Relaxed point defects in LiSiInTeSe3 (P1)

Each is one defect in a periodic cell, named by the atoms that it adds and removes. Nearby atoms may have rearranged, and its site needn't be the most stable one. Unless it was free, the lattice is the bulk crystal's, which may come from another functional.

One Li vacancy (In14Li13Se42Si14Te14, charge -1), relaxed in r2SCAN+rVV10:
97
Lattice="9.0584 -8.7074 -5.4448 -6.2548 -5.7774 10.9023 -14.7065 -2.8212 -5.4523" pbc="T T T"
In -5.679 -8.539 -8.101
Se -1.208 -10.264 -6.695
Se -7.127 -10.231 -6.688
Se -10.167 -6.801 -6.646
Li -2.836 -8.635 -5.452
Li -8.77 -14.398 -5.436
Si -5.671 -11.375 -5.358
Li 3.124 -8.662 -5.437
Li -8.752 -8.621 -5.443
Si -11.616 -5.569 -5.363
Si -5.67 -5.604 -5.357
Si 0.253 -11.388 -5.345
Se 1.426 -9.964 -3.989
Se -10.447 -9.918 -3.997
Se -4.508 -9.945 -3.991
Se -4.509 -4.162 -4.007
Se -10.44 -4.137 -3.999
Te -6.941 -12.961 -3.875
Te -6.937 -7.187 -3.87
Te -1.025 -7.198 -3.874
Te 4.942 -7.228 -3.886
Te -12.876 -7.148 -3.855
In -8.828 -11.393 -2.57
In -2.893 -11.411 -2.563
In 3.059 -11.436 -2.569
In -8.824 -5.6 -2.59
In -2.883 -5.606 -2.557
In 3.077 -5.648 -2.581
In -14.787 -5.533 -2.645
Se -4.308 -13.154 -1.204
Se -10.252 -13.109 -1.217
Se -13.321 -9.673 -1.182
Se -7.367 -9.692 -1.197
Se -1.43 -9.721 -1.188
Se 4.512 -9.742 -1.191
Se -4.315 -7.365 -1.229
Se 1.629 -7.38 -1.225
Se -10.25 -7.337 -1.226
Se -13.306 -3.892 -1.209
Se -7.372 -3.91 -1.195
Se -1.427 -3.937 -1.187
Se -4.296 -1.568 -1.235
Li -11.903 -11.507 0.023
Li -5.948 -11.523 0.007
Li -0.007 -11.544 0.039
Li -11.895 -5.714 -0.001
Li -5.946 -5.733 0.016
Li 0.012 -5.744 0.023
Si -8.81 -14.28 0.127
Si -2.844 -14.289 0.14
Si -8.796 -8.477 0.114
Si -2.859 -8.497 0.117
Si 3.077 -8.53 0.117
Si -14.759 -8.443 0.11
Si -2.839 -2.685 0.132
Se -1.638 -1.236 1.371
Te -10.126 -15.899 1.469
Se -1.677 -12.865 1.486
Se -13.594 -12.794 1.476
Se -7.629 -12.821 1.452
Se -1.686 -7.06 1.453
Se -13.571 -7.016 1.455
Se -7.634 -7.041 1.464
Te -10.069 -10.068 1.582
Te -4.138 -10.093 1.577
Te 1.819 -10.123 1.608
Te -16.036 -10.017 1.592
Te -10.073 -4.277 1.569
Te -4.136 -4.305 1.571
In -6.028 -14.291 2.876
In -17.946 -8.497 2.949
In -11.955 -8.49 2.876
In -6.006 -8.507 2.887
In -0.073 -8.538 2.888
In -0.009 -14.286 2.966
Se -10.509 -12.602 4.231
Se -13.388 -10.22 4.229
Se -7.441 -10.245 4.229
Se -1.528 -10.237 4.237
Se -16.437 -6.771 4.24
Se -7.441 -4.455 4.231
Se -1.482 -4.471 4.208
Se -4.563 -12.609 4.266
Se 1.421 -12.619 4.341
Se -10.492 -6.807 4.258
Se -4.557 -6.822 4.265
Si -0.041 -11.394 5.543
Li -15.021 -8.59 5.464
Li -9.066 -8.618 5.478
Li -3.145 -8.632 5.495
Si -5.987 -11.384 5.574
Si -5.987 -5.601 5.578
Se -4.834 -9.948 6.932
Se -4.8 -4.18 6.912
Te -13.196 -7.17 7.042
Te -7.257 -7.191 7.039
Se -4.655 -7.363 9.769
